Relaxed structures from a DFT study of an adlayer of atomic F on Si/Ti-terminated C54-TiSi2(131) (axes a < b < c)

They can include metastable forms and reference structures, such as a clean host or a free molecule. Learned potentials proposed many of the starting structures, and made any amorphous part.

A slab (F8Si48Ti24), relaxed in rev-vdW-DF2 with the first 36 atoms held:
80
Lattice="11.2998 0 0 -0.3276 9.7828 0 0 0 22.5" pbc="T T F"
Ti 2.534 0.134 6.02
Si -0.004 1.211 6
Si 8.731 2.317 6.04
Ti 6.192 3.394 6.02
Si 3.653 4.472 6
Si 1.088 5.578 6.04
Ti 9.849 6.655 6.02
Si 7.311 7.733 6
Si 4.746 8.839 6.04
Si 6.667 0.95 6.576
Si 4.103 2.057 6.615
Ti 1.564 3.134 6.596
Si 10.325 4.211 6.576
Si 7.76 5.317 6.615
Ti 5.221 6.395 6.596
Si 2.682 7.472 6.576
Si 0.117 8.578 6.615
Ti 8.879 9.656 6.596
Si 4.083 0.167 8.302
Si 1.518 1.274 8.342
Ti 10.279 2.351 8.322
Si 7.74 3.428 8.302
Si 5.175 4.535 8.342
Ti 2.636 5.612 8.322
Si 0.098 6.689 8.302
Si 8.832 7.796 8.342
Ti 6.294 8.873 8.322
Si 8.189 1.013 8.918
Ti 5.651 2.09 8.898
Si 3.112 3.168 8.878
Si 0.547 4.274 8.918
Ti 9.308 5.351 8.898
Si 6.769 6.428 8.878
Si 4.204 7.535 8.918
Ti 1.666 8.612 8.898
Si 10.427 9.69 8.878
Ti 3.058 1.303 10.606
Si 0.517 2.421 10.609
Ti 6.709 4.559 10.638
Si 4.17 5.673 10.63
Si 7.818 8.907 10.636
Si 5.57 0.232 10.663
Si 9.232 3.505 10.675
Si 1.586 6.761 10.671
Ti 10.343 7.833 10.662
Si 4.611 3.233 11.138
Si 0.621 9.778 11.138
Si 7.182 2.1 11.168
Si 10.842 5.368 11.187
Si 8.261 6.482 11.194
Si 3.185 8.641 11.188
Ti 9.72 1.064 11.301
Ti 2.088 4.337 11.382
Ti 5.728 7.591 11.423
Si 0.61 7.857 12.814
Ti 7.102 0.268 12.918
Si 4.536 1.411 12.853
Si 2.008 2.342 12.863
Ti 10.807 3.493 12.931
Si 8.257 4.628 12.88
Si 5.63 5.563 12.907
Ti 3.138 6.793 12.934
Si 9.213 8.916 12.998
Si 0.053 0.789 13.265
Si 8.628 2.188 13.475
Si 3.695 4.089 13.493
Si 0.959 5.487 13.522
Si 7.331 7.368 13.515
Si 4.576 8.801 13.517
Ti 6.24 3.207 13.659
Ti 9.877 6.491 13.659
Ti 2.165 9.769 13.689
F 9.76 2.672 14.727
F 2.061 6.144 14.723
F 5.675 9.431 14.724
F 3.442 4.028 15.098
F 7.066 7.3 15.118
F 6.279 3.221 15.432
F 9.935 6.558 15.433
F 2.503 0.051 15.465

A slab (F8Si48Ti24), relaxed in rev-vdW-DF2 with the first 36 atoms held:
80
Lattice="11.2998 0 0 -0.3276 9.7828 0 0 0 22.5" pbc="T T F"
Ti 2.534 0.134 6.02
Si -0.004 1.211 6
Si 8.731 2.317 6.04
Ti 6.192 3.394 6.02
Si 3.653 4.472 6
Si 1.088 5.578 6.04
Ti 9.849 6.655 6.02
Si 7.311 7.733 6
Si 4.746 8.839 6.04
Si 6.667 0.95 6.576
Si 4.103 2.057 6.615
Ti 1.564 3.134 6.596
Si 10.325 4.211 6.576
Si 7.76 5.317 6.615
Ti 5.221 6.395 6.596
Si 2.682 7.472 6.576
Si 0.117 8.578 6.615
Ti 8.879 9.656 6.596
Si 4.083 0.167 8.302
Si 1.518 1.274 8.342
Ti 10.279 2.351 8.322
Si 7.74 3.428 8.302
Si 5.175 4.535 8.342
Ti 2.636 5.612 8.322
Si 0.098 6.689 8.302
Si 8.832 7.796 8.342
Ti 6.294 8.873 8.322
Si 8.189 1.013 8.918
Ti 5.651 2.09 8.898
Si 3.112 3.168 8.878
Si 0.547 4.274 8.918
Ti 9.308 5.351 8.898
Si 6.769 6.428 8.878
Si 4.204 7.535 8.918
Ti 1.666 8.612 8.898
Si 10.427 9.69 8.878
Ti 3.074 1.31 10.605
Si 0.508 2.419 10.622
Si 4.181 5.659 10.628
Si 7.832 8.924 10.62
Si 5.575 0.245 10.659
Si 9.229 3.499 10.685
Ti 6.711 4.57 10.656
Si 1.581 6.769 10.681
Ti 10.36 7.845 10.693
Si 0.96 0.01 11.147
Si 3.173 8.644 11.147
Si 7.192 2.103 11.154
Si 4.621 3.243 11.165
Si 10.818 5.35 11.182
Si 8.272 6.503 11.174
Ti 9.725 1.06 11.283
Ti 2.104 4.317 11.325
Ti 5.712 7.597 11.326
Si 2.042 2.34 12.811
Si 8.289 4.574 12.836
Ti 7.132 0.263 12.888
Si 4.582 1.436 12.867
Si 5.63 5.628 12.939
Si 0.591 7.936 12.926
Ti 10.783 3.45 12.984
Ti 3.146 6.852 13.053
Si 9.246 9.019 13.069
Si 0.087 0.86 13.291
Si 0.94 5.521 13.266
Si 7.386 7.413 13.255
Si 4.629 8.862 13.424
Si 8.597 2.169 13.493
Si 3.656 4.13 13.518
Ti 6.222 3.253 13.647
Ti 9.802 6.552 13.616
Ti 2.541 0.017 13.68
F 0.561 4.494 14.595
F 5.701 9.218 14.731
F 9.696 2.639 14.754
F 3.091 6.691 14.871
F 3.321 4.05 15.1
F 6.239 3.297 15.422
F 9.864 6.47 15.392
F 2.606 0.107 15.452

A slab (F8Si48Ti24), relaxed in rev-vdW-DF2 with the first 36 atoms held:
80
Lattice="11.2998 0 0 -0.3276 9.7828 0 0 0 22.5" pbc="T T F"
Ti 2.534 0.134 6.02
Si -0.004 1.211 6
Si 8.731 2.317 6.04
Ti 6.192 3.394 6.02
Si 3.653 4.472 6
Si 1.088 5.578 6.04
Ti 9.849 6.655 6.02
Si 7.311 7.733 6
Si 4.746 8.839 6.04
Si 6.667 0.95 6.576
Si 4.103 2.057 6.615
Ti 1.564 3.134 6.596
Si 10.325 4.211 6.576
Si 7.76 5.317 6.615
Ti 5.221 6.395 6.596
Si 2.682 7.472 6.576
Si 0.117 8.578 6.615
Ti 8.879 9.656 6.596
Si 4.083 0.167 8.302
Si 1.518 1.274 8.342
Ti 10.279 2.351 8.322
Si 7.74 3.428 8.302
Si 5.175 4.535 8.342
Ti 2.636 5.612 8.322
Si 0.098 6.689 8.302
Si 8.832 7.796 8.342
Ti 6.294 8.873 8.322
Si 8.189 1.013 8.918
Ti 5.651 2.09 8.898
Si 3.112 3.168 8.878
Si 0.547 4.274 8.918
Ti 9.308 5.351 8.898
Si 6.769 6.428 8.878
Si 4.204 7.535 8.918
Ti 1.666 8.612 8.898
Si 10.427 9.69 8.878
Si 0.518 2.423 10.616
Si 4.164 5.657 10.646
Ti 10.373 7.822 10.62
Si 7.839 8.914 10.603
Si 5.595 0.246 10.664
Ti 3.066 1.312 10.651
Si 9.226 3.514 10.683
Ti 6.707 4.594 10.666
Si 1.58 6.757 10.68
Si 0.631 9.772 11.142
Si 7.176 2.124 11.178
Si 4.629 3.229 11.162
Si 10.847 5.362 11.168
Si 8.291 6.504 11.176
Si 3.172 8.612 11.151
Ti 9.701 1.071 11.29
Ti 5.751 7.569 11.292
Ti 2.089 4.335 11.389
Si 8.299 4.595 12.845
Si 0.58 7.866 12.812
Ti 7.153 0.237 12.896
Si 2 2.393 12.91
Ti 10.8 3.506 12.933
Si 5.671 5.643 12.95
Si 9.306 8.891 12.875
Si 4.558 1.47 13.008
Ti 3.11 6.763 12.967
Si 0.059 0.874 13.23
Si 4.572 8.829 13.217
Si 8.631 2.181 13.5
Si 3.75 4.132 13.526
Si 0.91 5.505 13.51
Si 7.325 7.449 13.463
Ti 2.464 0.02 13.611
Ti 6.269 3.24 13.678
Ti 9.811 6.521 13.671
F 4.215 7.823 14.576
F 2.007 6.11 14.722
F 6.89 8.55 14.726
F 9.744 2.672 14.753
F 3.485 4.071 15.132
F 6.372 3.342 15.449
F 2.143 9.75 15.39
F 9.784 6.586 15.45

A slab (F10Si48Ti24), relaxed in rev-vdW-DF2 with the first 36 atoms held:
82
Lattice="11.2998 0 0 -0.3276 9.7828 0 0 0 22.5" pbc="T T F"
Ti 2.534 0.134 6.02
Si -0.004 1.211 6
Si 8.731 2.317 6.04
Ti 6.192 3.394 6.02
Si 3.653 4.472 6
Si 1.088 5.578 6.04
Ti 9.849 6.655 6.02
Si 7.311 7.733 6
Si 4.746 8.839 6.04
Si 6.667 0.95 6.576
Si 4.103 2.057 6.615
Ti 1.564 3.134 6.596
Si 10.325 4.211 6.576
Si 7.76 5.317 6.615
Ti 5.221 6.395 6.596
Si 2.682 7.472 6.576
Si 0.117 8.578 6.615
Ti 8.879 9.656 6.596
Si 4.083 0.167 8.302
Si 1.518 1.274 8.342
Ti 10.279 2.351 8.322
Si 7.74 3.428 8.302
Si 5.175 4.535 8.342
Ti 2.636 5.612 8.322
Si 0.098 6.689 8.302
Si 8.832 7.796 8.342
Ti 6.294 8.873 8.322
Si 8.189 1.013 8.918
Ti 5.651 2.09 8.898
Si 3.112 3.168 8.878
Si 0.547 4.274 8.918
Ti 9.308 5.351 8.898
Si 6.769 6.428 8.878
Si 4.204 7.535 8.918
Ti 1.666 8.612 8.898
Si 10.427 9.69 8.878
Ti 3.075 1.303 10.589
Si 0.52 2.432 10.627
Si 4.176 5.674 10.611
Si 7.812 8.914 10.628
Si 5.571 0.23 10.664
Si 9.256 3.512 10.676
Ti 6.709 4.567 10.663
Si 1.585 6.777 10.682
Ti 10.353 7.844 10.674
Si 0.97 0.007 11.099
Si 7.153 2.084 11.136
Si 3.202 8.642 11.145
Si 4.602 3.248 11.15
Si 10.835 5.364 11.218
Si 8.278 6.483 11.162
Ti 9.742 1.04 11.254
Ti 2.071 4.359 11.378
Ti 5.741 7.593 11.395
Si 4.535 1.42 12.83
Si 2.033 2.305 12.78
Si 0.601 7.945 12.807
Ti 7.117 0.254 12.948
Si 5.595 5.616 12.921
Ti 3.181 6.839 12.901
Si 9.266 8.908 12.919
Ti 10.833 3.474 13.034
Si 8.204 4.745 12.984
Si 8.59 2.32 13.162
Si 0.012 0.833 13.403
Si 3.669 4.135 13.464
Si 1.042 5.611 13.548
Si 7.373 7.399 13.507
Si 4.581 8.832 13.467
Ti 6.179 3.259 13.59
Ti 9.894 6.537 13.615
Ti 2.501 0.008 13.653
F 8.203 1.339 14.539
F 10.871 1.913 14.676
F 0.52 4.382 14.656
F 2.111 6.307 14.724
F 5.672 9.406 14.698
F 3.382 4.07 15.061
F 7.145 7.341 15.117
F 2.452 0.043 15.431
F 6.184 3.179 15.363
F 10.06 6.497 15.387

A slab (F10Si48Ti24), relaxed in rev-vdW-DF2 with the first 36 atoms held:
82
Lattice="11.2998 0 0 -0.3276 9.7828 0 0 0 22.5" pbc="T T F"
Ti 2.534 0.134 6.02
Si -0.004 1.211 6
Si 8.731 2.317 6.04
Ti 6.192 3.394 6.02
Si 3.653 4.472 6
Si 1.088 5.578 6.04
Ti 9.849 6.655 6.02
Si 7.311 7.733 6
Si 4.746 8.839 6.04
Si 6.667 0.95 6.576
Si 4.103 2.057 6.615
Ti 1.564 3.134 6.596
Si 10.325 4.211 6.576
Si 7.76 5.317 6.615
Ti 5.221 6.395 6.596
Si 2.682 7.472 6.576
Si 0.117 8.578 6.615
Ti 8.879 9.656 6.596
Si 4.083 0.167 8.302
Si 1.518 1.274 8.342
Ti 10.279 2.351 8.322
Si 7.74 3.428 8.302
Si 5.175 4.535 8.342
Ti 2.636 5.612 8.322
Si 0.098 6.689 8.302
Si 8.832 7.796 8.342
Ti 6.294 8.873 8.322
Si 8.189 1.013 8.918
Ti 5.651 2.09 8.898
Si 3.112 3.168 8.878
Si 0.547 4.274 8.918
Ti 9.308 5.351 8.898
Si 6.769 6.428 8.878
Si 4.204 7.535 8.918
Ti 1.666 8.612 8.898
Si 10.427 9.69 8.878
Ti 3.044 1.298 10.621
Si 0.514 2.408 10.617
Ti 6.698 4.554 10.649
Si 4.168 5.667 10.614
Ti 10.366 7.82 10.613
Si 7.817 8.942 10.638
Si 5.57 0.242 10.681
Si 9.237 3.501 10.677
Si 1.589 6.755 10.657
Si 4.604 3.224 11.149
Si 8.264 6.503 11.106
Si 0.612 9.761 11.141
Si 7.175 2.088 11.221
Si 10.839 5.377 11.171
Si 3.188 8.628 11.154
Ti 9.723 1.081 11.402
Ti 2.085 4.335 11.387
Ti 5.744 7.591 11.392
Si 0.569 7.941 12.84
Si 9.273 8.799 12.836
Si 4.536 1.416 12.853
Si 1.951 2.311 12.882
Ti 10.824 3.559 12.92
Si 8.182 4.722 12.854
Si 5.573 5.582 12.897
Ti 3.148 6.8 12.908
Ti 7.122 0.236 12.989
Si 0.002 0.804 13.479
Si 3.671 4.095 13.479
Si 0.977 5.546 13.477
Si 7.341 7.266 13.514
Si 4.591 8.791 13.452
Si 8.665 2.309 13.552
Ti 6.206 3.238 13.611
Ti 9.893 6.484 13.656
Ti 2.222 9.752 13.657
F 8.195 1.081 14.661
F 9.752 3.041 14.709
F 2.063 6.174 14.7
F 5.64 9.353 14.713
F 11.044 0.802 15.082
F 3.45 4.043 15.088
F 7.094 7.291 15.118
F 2.584 0.002 15.428
F 6.32 3.148 15.38
F 9.939 6.521 15.427

A slab (F10Si48Ti24), relaxed in rev-vdW-DF2 with the first 36 atoms held:
82
Lattice="11.2998 0 0 -0.3276 9.7828 0 0 0 22.5" pbc="T T F"
Ti 2.534 0.134 6.02
Si -0.004 1.211 6
Si 8.731 2.317 6.04
Ti 6.192 3.394 6.02
Si 3.653 4.472 6
Si 1.088 5.578 6.04
Ti 9.849 6.655 6.02
Si 7.311 7.733 6
Si 4.746 8.839 6.04
Si 6.667 0.95 6.576
Si 4.103 2.057 6.615
Ti 1.564 3.134 6.596
Si 10.325 4.211 6.576
Si 7.76 5.317 6.615
Ti 5.221 6.395 6.596
Si 2.682 7.472 6.576
Si 0.117 8.578 6.615
Ti 8.879 9.656 6.596
Si 4.083 0.167 8.302
Si 1.518 1.274 8.342
Ti 10.279 2.351 8.322
Si 7.74 3.428 8.302
Si 5.175 4.535 8.342
Ti 2.636 5.612 8.322
Si 0.098 6.689 8.302
Si 8.832 7.796 8.342
Ti 6.294 8.873 8.322
Si 8.189 1.013 8.918
Ti 5.651 2.09 8.898
Si 3.112 3.168 8.878
Si 0.547 4.274 8.918
Ti 9.308 5.351 8.898
Si 6.769 6.428 8.878
Si 4.204 7.535 8.918
Ti 1.666 8.612 8.898
Si 10.427 9.69 8.878
Ti 3.068 1.3 10.606
Si 0.525 2.415 10.608
Si 4.169 5.669 10.614
Ti 10.363 7.835 10.646
Si 7.823 8.922 10.632
Si 5.582 0.235 10.676
Si 9.242 3.506 10.676
Ti 6.706 4.561 10.654
Si 1.591 6.77 10.684
Si 4.606 3.239 11.149
Si 8.277 6.486 11.148
Si 3.198 8.633 11.149
Si 0.636 9.777 11.134
Si 7.174 2.095 11.177
Si 10.827 5.377 11.187
Ti 9.751 1.051 11.293
Ti 2.067 4.345 11.401
Ti 5.746 7.584 11.383
Si 4.541 1.426 12.845
Si 1.975 2.286 12.827
Si 0.574 7.982 12.839
Ti 10.833 3.537 12.884
Si 5.588 5.6 12.904
Ti 3.174 6.826 12.915
Si 9.299 8.879 12.875
Ti 7.144 0.26 12.974
Si 8.228 4.72 12.952
Si 8.66 2.307 13.252
Si 4.608 8.822 13.436
Si -0.019 0.88 13.518
Si 3.67 4.093 13.479
Si 7.372 7.369 13.478
Ti 6.194 3.256 13.597
Si 1.009 5.573 13.569
Ti 9.897 6.535 13.618
Ti 2.224 9.76 13.65
F 8.182 1.298 14.582
F 0.503 4.298 14.653
F 2.087 6.277 14.725
F 5.678 9.374 14.693
F 10.961 1.13 15.098
F 3.398 4.071 15.079
F 7.161 7.32 15.09
F 6.222 3.199 15.37
F 10.046 6.49 15.389
F 2.185 9.778 15.423

A slab (F10Si48Ti24), relaxed in rev-vdW-DF2 with the first 36 atoms held:
82
Lattice="11.2998 0 0 -0.3276 9.7828 0 0 0 22.5" pbc="T T F"
Ti 2.534 0.134 6.02
Si -0.004 1.211 6
Si 8.731 2.317 6.04
Ti 6.192 3.394 6.02
Si 3.653 4.472 6
Si 1.088 5.578 6.04
Ti 9.849 6.655 6.02
Si 7.311 7.733 6
Si 4.746 8.839 6.04
Si 6.667 0.95 6.576
Si 4.103 2.057 6.615
Ti 1.564 3.134 6.596
Si 10.325 4.211 6.576
Si 7.76 5.317 6.615
Ti 5.221 6.395 6.596
Si 2.682 7.472 6.576
Si 0.117 8.578 6.615
Ti 8.879 9.656 6.596
Si 4.083 0.167 8.302
Si 1.518 1.274 8.342
Ti 10.279 2.351 8.322
Si 7.74 3.428 8.302
Si 5.175 4.535 8.342
Ti 2.636 5.612 8.322
Si 0.098 6.689 8.302
Si 8.832 7.796 8.342
Ti 6.294 8.873 8.322
Si 8.189 1.013 8.918
Ti 5.651 2.09 8.898
Si 3.112 3.168 8.878
Si 0.547 4.274 8.918
Ti 9.308 5.351 8.898
Si 6.769 6.428 8.878
Si 4.204 7.535 8.918
Ti 1.666 8.612 8.898
Si 10.427 9.69 8.878
Ti 3.063 1.307 10.595
Si 0.502 2.41 10.609
Ti 6.719 4.554 10.64
Si 4.19 5.682 10.615
Si 7.821 8.926 10.63
Si 5.566 0.245 10.67
Si 9.229 3.493 10.687
Si 1.587 6.765 10.669
Ti 10.37 7.819 10.663
Si 4.617 3.247 11.124
Si 3.164 8.646 11.13
Si 0.937 0.016 11.18
Si 7.168 2.091 11.2
Si 10.827 5.338 11.177
Si 8.267 6.501 11.154
Ti 9.709 1.067 11.33
Ti 2.113 4.321 11.295
Ti 5.731 7.61 11.405
Si 4.519 1.493 12.846
Si 2.001 2.343 12.785
Si 8.208 4.698 12.848
Si 5.63 5.589 12.865
Si 0.608 7.944 12.911
Si 9.256 8.865 12.897
Ti 7.141 0.265 12.957
Ti 10.832 3.478 12.977
Ti 3.185 6.864 13.041
Si 0.998 5.545 13.24
Si 0.023 0.862 13.344
Si 4.591 8.938 13.394
Si 3.645 4.129 13.473
Si 7.353 7.379 13.508
Si 8.643 2.298 13.55
Ti 6.203 3.271 13.617
Ti 9.87 6.507 13.59
Ti 2.51 0.041 13.671
F 0.633 4.541 14.582
F 8.207 1.043 14.66
F 9.708 2.97 14.746
F 5.604 9.38 14.704
F 3.221 6.718 14.856
F 3.366 4.053 15.064
F 7.098 7.32 15.108
F 2.606 0.134 15.441
F 6.279 3.148 15.385
F 9.934 6.425 15.361

A slab (F12Si48Ti24), relaxed in rev-vdW-DF2 with the first 36 atoms held:
84
Lattice="11.2998 0 0 -0.3276 9.7828 0 0 0 22.5" pbc="T T F"
Ti 2.534 0.134 6.02
Si -0.004 1.211 6
Si 8.731 2.317 6.04
Ti 6.192 3.394 6.02
Si 3.653 4.472 6
Si 1.088 5.578 6.04
Ti 9.849 6.655 6.02
Si 7.311 7.733 6
Si 4.746 8.839 6.04
Si 6.667 0.95 6.576
Si 4.103 2.057 6.615
Ti 1.564 3.134 6.596
Si 10.325 4.211 6.576
Si 7.76 5.317 6.615
Ti 5.221 6.395 6.596
Si 2.682 7.472 6.576
Si 0.117 8.578 6.615
Ti 8.879 9.656 6.596
Si 4.083 0.167 8.302
Si 1.518 1.274 8.342
Ti 10.279 2.351 8.322
Si 7.74 3.428 8.302
Si 5.175 4.535 8.342
Ti 2.636 5.612 8.322
Si 0.098 6.689 8.302
Si 8.832 7.796 8.342
Ti 6.294 8.873 8.322
Si 8.189 1.013 8.918
Ti 5.651 2.09 8.898
Si 3.112 3.168 8.878
Si 0.547 4.274 8.918
Ti 9.308 5.351 8.898
Si 6.769 6.428 8.878
Si 4.204 7.535 8.918
Ti 1.666 8.612 8.898
Si 10.427 9.69 8.878
Ti 3.052 1.286 10.622
Si 0.513 2.417 10.615
Ti 6.709 4.547 10.622
Si 4.17 5.678 10.615
Ti 10.367 7.808 10.621
Si 7.828 8.938 10.615
Si 5.578 0.243 10.675
Si 9.235 3.505 10.675
Si 1.592 6.765 10.675
Si 4.599 3.239 11.129
Si 8.257 6.5 11.129
Si 0.614 9.761 11.129
Si 7.175 2.097 11.197
Si 10.832 5.358 11.198
Si 3.19 8.619 11.197
Ti 9.726 1.088 11.387
Ti 2.083 4.349 11.387
Ti 5.741 7.61 11.387
Si 4.529 1.444 12.832
Si 1.961 2.304 12.832
Si 8.186 4.706 12.832
Si 5.618 5.565 12.833
Si 0.543 7.967 12.832
Si 9.276 8.826 12.832
Ti 7.159 0.258 12.943
Ti 10.817 3.519 12.944
Ti 3.174 6.78 12.943
Si 0.018 0.828 13.471
Si 8.647 2.307 13.537
Si 3.676 4.091 13.471
Si 1.005 5.568 13.539
Si 7.334 7.351 13.471
Si 4.662 8.829 13.537
Ti 6.208 3.241 13.601
Ti 9.866 6.503 13.602
Ti 2.223 9.764 13.601
F 8.227 1.05 14.635
F 0.587 4.31 14.636
F 4.242 7.573 14.635
F 9.682 3.015 14.711
F 2.041 6.276 14.712
F 5.695 9.537 14.711
F 11.108 0.819 15.08
F 3.467 4.081 15.08
F 7.124 7.342 15.08
F 6.321 3.126 15.368
F 9.978 6.388 15.368
F 2.335 9.649 15.368

A slab (F12Si48Ti24), relaxed in rev-vdW-DF2 with the first 36 atoms held:
84
Lattice="11.2998 0 0 -0.3276 9.7828 0 0 0 22.5" pbc="T T F"
Ti 2.534 0.134 6.02
Si -0.004 1.211 6
Si 8.731 2.317 6.04
Ti 6.192 3.394 6.02
Si 3.653 4.472 6
Si 1.088 5.578 6.04
Ti 9.849 6.655 6.02
Si 7.311 7.733 6
Si 4.746 8.839 6.04
Si 6.667 0.95 6.576
Si 4.103 2.057 6.615
Ti 1.564 3.134 6.596
Si 10.325 4.211 6.576
Si 7.76 5.317 6.615
Ti 5.221 6.395 6.596
Si 2.682 7.472 6.576
Si 0.117 8.578 6.615
Ti 8.879 9.656 6.596
Si 4.083 0.167 8.302
Si 1.518 1.274 8.342
Ti 10.279 2.351 8.322
Si 7.74 3.428 8.302
Si 5.175 4.535 8.342
Ti 2.636 5.612 8.322
Si 0.098 6.689 8.302
Si 8.832 7.796 8.342
Ti 6.294 8.873 8.322
Si 8.189 1.013 8.918
Ti 5.651 2.09 8.898
Si 3.112 3.168 8.878
Si 0.547 4.274 8.918
Ti 9.308 5.351 8.898
Si 6.769 6.428 8.878
Si 4.204 7.535 8.918
Ti 1.666 8.612 8.898
Si 10.427 9.69 8.878
Ti 3.05 1.297 10.608
Si 0.504 2.42 10.616
Ti 6.723 4.543 10.604
Ti 10.366 7.807 10.621
Si 7.826 8.944 10.619
Si 5.574 0.232 10.663
Si 9.232 3.508 10.685
Si 4.197 5.675 10.68
Si 1.586 6.75 10.661
Si 4.615 3.247 11.107
Si 8.252 6.501 11.136
Si 3.178 8.611 11.117
Si 0.608 9.767 11.119
Si 7.161 2.101 11.206
Si 10.837 5.355 11.211
Ti 9.723 1.083 11.391
Ti 2.089 4.348 11.407
Ti 5.756 7.59 11.375
Si 4.517 1.469 12.838
Si 1.919 2.255 12.808
Si 8.17 4.71 12.836
Si 0.541 7.96 12.821
Si 9.285 8.822 12.83
Ti 7.147 0.261 12.936
Ti 10.816 3.522 12.955
Ti 3.181 6.883 12.986
Si 5.617 5.681 13.091
Si 4.614 8.902 13.352
Si -0.012 0.788 13.498
Si 8.642 2.33 13.512
Si 3.623 3.929 13.494
Si 7.39 7.414 13.477
Ti 6.165 3.282 13.608
Si 1.038 5.567 13.56
Ti 9.886 6.489 13.602
Ti 2.227 9.728 13.614
F 4.657 6.341 14.459
F 8.112 1.113 14.622
F 0.584 4.32 14.648
F 9.669 3.005 14.714
F 2.03 6.329 14.739
F 5.609 9.319 14.678
F 11.044 0.809 15.099
F 3.332 3.996 15.086
F 7.283 7.387 15.099
F 6.296 3.157 15.371
F 10.049 6.365 15.364
F 2.272 9.735 15.386

A slab (F12Si48Ti24), relaxed in rev-vdW-DF2 with the first 36 atoms held:
84
Lattice="11.2998 0 0 -0.3276 9.7828 0 0 0 22.5" pbc="T T F"
Ti 2.534 0.134 6.02
Si -0.004 1.211 6
Si 8.731 2.317 6.04
Ti 6.192 3.394 6.02
Si 3.653 4.472 6
Si 1.088 5.578 6.04
Ti 9.849 6.655 6.02
Si 7.311 7.733 6
Si 4.746 8.839 6.04
Si 6.667 0.95 6.576
Si 4.103 2.057 6.615
Ti 1.564 3.134 6.596
Si 10.325 4.211 6.576
Si 7.76 5.317 6.615
Ti 5.221 6.395 6.596
Si 2.682 7.472 6.576
Si 0.117 8.578 6.615
Ti 8.879 9.656 6.596
Si 4.083 0.167 8.302
Si 1.518 1.274 8.342
Ti 10.279 2.351 8.322
Si 7.74 3.428 8.302
Si 5.175 4.535 8.342
Ti 2.636 5.612 8.322
Si 0.098 6.689 8.302
Si 8.832 7.796 8.342
Ti 6.294 8.873 8.322
Si 8.189 1.013 8.918
Ti 5.651 2.09 8.898
Si 3.112 3.168 8.878
Si 0.547 4.274 8.918
Ti 9.308 5.351 8.898
Si 6.769 6.428 8.878
Si 4.204 7.535 8.918
Ti 1.666 8.612 8.898
Si 10.427 9.69 8.878
Si 0.506 2.411 10.607
Ti 6.717 4.551 10.612
Si 4.168 5.685 10.626
Ti 10.371 7.809 10.585
Si 7.811 8.937 10.612
Si 5.554 0.256 10.693
Ti 3.022 1.315 10.715
Si 9.229 3.502 10.664
Si 1.596 6.756 10.668
Si 4.618 3.237 11.133
Si 10.833 5.375 11.139
Si 8.257 6.516 11.117
Si 7.171 2.096 11.204
Si 3.174 8.623 11.224
Si 0.586 9.751 11.173
Ti 9.702 1.073 11.364
Ti 2.094 4.324 11.418
Ti 5.737 7.614 11.372
Si 4.597 1.401 12.813
Si 8.2 4.713 12.813
Si 5.679 5.59 12.816
Si 0.555 7.924 12.819
Si 9.297 8.803 12.802
Ti 10.778 3.569 12.884
Ti 7.14 0.255 12.95
Ti 3.151 6.769 12.98
Si 1.836 2.422 13.062
Si 11.261 0.919 13.401
Si 3.784 4.197 13.419
Si 0.941 5.54 13.439
Si 7.323 7.342 13.483
Si 8.659 2.308 13.559
Ti 6.228 3.244 13.625
Ti 9.872 6.495 13.646
Si 4.657 8.815 13.566
Ti 2.197 9.751 13.632
F 8.265 1.038 14.636
F 4.252 7.51 14.628
F 2.338 1.991 14.655
F 9.735 3.046 14.709
F 1.969 6.057 14.714
F 5.687 9.51 14.748
F 11.072 0.733 15.006
F 3.684 4.179 15.041
F 7.104 7.334 15.09
F 2.262 9.168 15.316
F 6.437 3.133 15.384
F 9.911 6.5 15.416

A slab (F12Si48Ti24), relaxed in rev-vdW-DF2 with the first 36 atoms held:
84
Lattice="11.2998 0 0 -0.3276 9.7828 0 0 0 22.5" pbc="T T F"
Ti 2.534 0.134 6.02
Si -0.004 1.211 6
Si 8.731 2.317 6.04
Ti 6.192 3.394 6.02
Si 3.653 4.472 6
Si 1.088 5.578 6.04
Ti 9.849 6.655 6.02
Si 7.311 7.733 6
Si 4.746 8.839 6.04
Si 6.667 0.95 6.576
Si 4.103 2.057 6.615
Ti 1.564 3.134 6.596
Si 10.325 4.211 6.576
Si 7.76 5.317 6.615
Ti 5.221 6.395 6.596
Si 2.682 7.472 6.576
Si 0.117 8.578 6.615
Ti 8.879 9.656 6.596
Si 4.083 0.167 8.302
Si 1.518 1.274 8.342
Ti 10.279 2.351 8.322
Si 7.74 3.428 8.302
Si 5.175 4.535 8.342
Ti 2.636 5.612 8.322
Si 0.098 6.689 8.302
Si 8.832 7.796 8.342
Ti 6.294 8.873 8.322
Si 8.189 1.013 8.918
Ti 5.651 2.09 8.898
Si 3.112 3.168 8.878
Si 0.547 4.274 8.918
Ti 9.308 5.351 8.898
Si 6.769 6.428 8.878
Si 4.204 7.535 8.918
Ti 1.666 8.612 8.898
Si 10.427 9.69 8.878
Ti 3.05 1.298 10.609
Si 0.504 2.42 10.616
Ti 6.723 4.543 10.603
Ti 10.366 7.807 10.621
Si 7.826 8.943 10.619
Si 5.574 0.232 10.662
Si 9.232 3.508 10.684
Si 4.197 5.676 10.681
Si 1.586 6.751 10.661
Si 4.615 3.248 11.106
Si 8.252 6.501 11.136
Si 3.178 8.611 11.118
Si 0.608 9.767 11.119
Si 7.161 2.101 11.206
Si 10.837 5.356 11.211
Ti 9.724 1.083 11.391
Ti 2.089 4.349 11.407
Ti 5.756 7.59 11.375
Si 4.518 1.469 12.836
Si 1.919 2.255 12.808
Si 8.169 4.71 12.835
Si 0.542 7.959 12.822
Si 9.285 8.823 12.833
Ti 7.146 0.261 12.936
Ti 10.816 3.522 12.954
Ti 3.18 6.883 12.988
Si 5.617 5.68 13.09
Si 4.614 8.902 13.352
Si -0.011 0.788 13.499
Si 8.642 2.33 13.511
Si 3.623 3.927 13.495
Si 7.389 7.415 13.477
Ti 6.165 3.283 13.608
Si 1.038 5.566 13.56
Ti 9.886 6.488 13.602
Ti 2.228 9.728 13.614
F 4.656 6.342 14.459
F 8.112 1.114 14.621
F 0.586 4.317 14.647
F 9.668 3.008 14.713
F 2.03 6.327 14.741
F 5.611 9.321 14.678
F 11.046 0.814 15.101
F 3.334 3.994 15.087
F 7.283 7.386 15.099
F 6.297 3.156 15.371
F 10.05 6.362 15.364
F 2.276 9.74 15.386
